Relaxed structures: Fd-3m SrPd2(111) on Fd-3m LaRh2(111)

1 cell of SrPd2(111) on 1 of LaRh2(111), with [01-1] along [10-1]; the film is strained by −2.6% and −2.6% in the plane and +2.6% along its normal. The learned potential PET-MAD placed the film on the substrate, for up to three pairs of terminations. DFT then relaxed up to 6 Å on each side of the interface, with the rest of the substrate held and the rest of the film rigid, and the same atoms of each slab alone.

The interface (6 La, 12 Pd, 12 Rh and 6 Sr atoms), relaxed in r2SCAN+rVV10:
36
Lattice="5.3938 0 0 -2.6969 4.6712 0 0 0 40.32" pbc="T T F"
Rh 0.007 0.001 7.033
La 0 3.104 7.261
Rh 1.365 0.775 9.071
Rh 4.032 0.78 9.068
Rh 2.696 3.092 9.063
La -0.002 3.107 10.663
Rh 2.698 1.551 11.273
La 2.695 4.665 11.802
Rh 2.697 0 13.475
Rh -1.348 2.336 13.475
Rh 1.348 2.336 13.475
La 5.384 0.009 15.082
Rh -0.007 3.122 15.688
La 2.695 1.562 16.148
Rh -0.006 1.556 17.843
Rh -1.357 3.908 17.847
Rh 1.356 3.905 17.842
La 2.69 1.573 19.399
Pd -0.002 0.012 20.114
Sr -0.003 3.128 20.689
Pd 1.35 0.796 22.383
Pd 4.039 0.795 22.383
Pd 2.694 3.124 22.385
Sr -0.002 3.13 24.087
Pd 2.695 1.572 24.69
Sr 0.001 0.015 25.29
Pd 2.702 0.015 26.995
Pd -1.348 2.35 26.99
Pd 1.348 2.35 26.991
Sr 0.001 0.011 28.682
Pd 0.001 3.129 29.291
Sr 2.697 1.57 29.879
Pd -0.001 1.561 31.593
Pd -1.357 3.911 31.595
Pd 1.357 3.91 31.593
Sr 2.696 1.57 33.273

The slab of Fd-3m LaRh2(111) alone (6 La and 12 Rh atoms), relaxed in r2SCAN+rVV10:
18
Lattice="5.3938 0 0 -2.6969 4.6712 0 0 0 25.6" pbc="T T F"
Rh 0.007 0.001 6.657
La 0 3.104 6.884
Rh 1.365 0.775 8.695
Rh 4.032 0.78 8.691
Rh 2.696 3.092 8.687
La -0.002 3.107 10.287
Rh 2.698 1.551 10.897
La 2.695 4.665 11.425
Rh 2.697 0 13.099
Rh -1.348 2.336 13.099
Rh 1.348 2.336 13.099
La 2.685 4.667 14.709
Rh -0.015 3.118 15.312
La 2.688 1.541 15.745
Rh -0.186 1.524 17.438
Rh -1.421 3.928 17.434
Rh 1.307 3.827 17.526
La 2.241 1.601 18.926

The strained slab of Fd-3m SrPd2(111) alone (12 Pd and 6 Sr atoms), relaxed in r2SCAN+rVV10:
18
Lattice="5.3938 0 0 -2.6969 4.6712 0 0 0 26.88" pbc="T T F"
Pd 0.01 0.018 6.901
Sr 0.008 3.132 7.123
Pd 1.362 0.804 9.087
Pd 4.045 0.801 9.086
Pd 2.703 3.124 9.086
Sr 0.004 3.135 10.71
Pd 2.702 1.577 11.383
Sr 0.007 0.019 11.94
Pd 2.709 0.019 13.674
Pd -1.341 2.354 13.669
Pd 1.356 2.354 13.67
Sr 0.009 0.015 15.361
Pd 0.008 3.133 15.969
Sr 2.705 1.574 16.558
Pd 0.007 1.565 18.272
Pd -1.349 3.916 18.273
Pd 1.364 3.914 18.272
Sr 2.704 1.574 19.951

The interface (6 La, 12 Pd, 12 Rh and 6 Sr atoms), relaxed in r2SCAN+rVV10:
36
Lattice="5.3938 0 0 -2.6969 4.6712 0 0 0 40.32" pbc="T T F"
La 0.008 3.122 7.14
Rh 1.337 0.762 8.585
Rh 4.074 0.768 8.592
Rh 2.703 3.136 8.591
La -0.001 3.112 10.337
Rh 2.698 1.554 10.713
La 2.694 4.67 11.334
Rh 2.697 0 12.973
Rh -1.348 2.336 12.973
Rh 1.348 2.336 12.973
La -0.003 0.006 14.619
Rh -0.002 3.12 15.183
La 2.702 1.56 15.694
Rh 0.008 1.563 17.373
Rh -1.347 3.903 17.373
Rh 1.357 3.902 17.372
La 2.702 1.573 18.98
Rh 0.007 0.012 19.58
Sr 0.006 3.13 20.164
Pd 1.355 0.798 21.836
Pd 4.048 0.797 21.837
Pd 2.701 3.129 21.838
Sr 0.003 3.134 23.552
Pd 2.7 1.576 24.148
Sr 0.006 0.02 24.753
Pd 2.704 0.021 26.448
Pd -1.346 2.356 26.444
Pd 1.351 2.357 26.445
Sr 0.005 0.016 28.154
Pd 0.003 3.134 28.727
Sr 2.7 1.575 29.395
Pd 0.005 1.583 30.997
Pd -1.341 3.911 31
Pd 1.349 3.909 30.997
Sr 2.701 1.574 32.968
Pd 0 0.024 33.184

The strained slab of Fd-3m SrPd2(111) alone (12 Pd and 6 Sr atoms), relaxed in r2SCAN+rVV10:
18
Lattice="5.3938 0 0 -2.6969 4.6712 0 0 0 26.88" pbc="T T F"
Sr 0.01 3.138 6.912
Pd 1.354 0.8 8.607
Pd 4.061 0.8 8.601
Pd 2.707 3.144 8.607
Sr 0.012 3.138 10.328
Pd 2.71 1.58 10.901
Sr 0.014 0.022 11.515
Pd 2.715 0.023 13.212
Pd -1.335 2.358 13.208
Pd 1.362 2.358 13.209
Sr 0.015 0.018 14.918
Pd 0.014 3.136 15.492
Sr 2.711 1.577 16.159
Pd 0.016 1.585 17.761
Pd -1.33 3.913 17.764
Pd 1.36 3.911 17.761
Sr 2.712 1.576 19.732
Pd 0.011 0.026 19.949

The interface (6 La, 12 Pd, 12 Rh and 6 Sr atoms), relaxed in r2SCAN+rVV10:
36
Lattice="5.3938 0 0 -2.6969 4.6712 0 0 0 40.96" pbc="T T F"
La 0.008 3.122 6.724
Rh 1.337 0.762 8.169
Rh 4.074 0.768 8.176
Rh 2.703 3.136 8.175
La -0.001 3.112 9.92
Rh 2.698 1.554 10.296
La 2.694 4.67 10.918
Rh 2.697 0 12.557
Rh -1.348 2.336 12.557
Rh 1.348 2.336 12.557
La -2.686 4.666 14.213
Rh 0.008 3.11 14.743
La 2.715 1.548 15.352
Rh -0.003 1.573 16.936
Rh 1.336 3.891 16.935
Rh -1.316 3.876 16.973
La 2.549 1.645 18.824
Rh 5.322 0.043 18.989
Pd 4.608 0.454 21.316
Sr -0.685 3.511 21.434
Pd 0.541 1.254 23.486
Pd 3.215 1.258 23.47
Pd 1.882 3.576 23.486
Sr -0.828 3.593 25.074
Pd 1.867 2.036 25.787
Sr 4.568 0.477 26.331
Pd 1.878 0.476 28.065
Pd 0.524 2.812 28.062
Pd 3.222 2.811 28.061
Sr 4.571 0.472 29.753
Pd -0.823 3.591 30.361
Sr 1.874 2.032 30.95
Pd -0.824 2.023 32.664
Pd -2.181 4.373 32.665
Pd 0.533 4.371 32.663
Sr 1.872 2.031 34.343
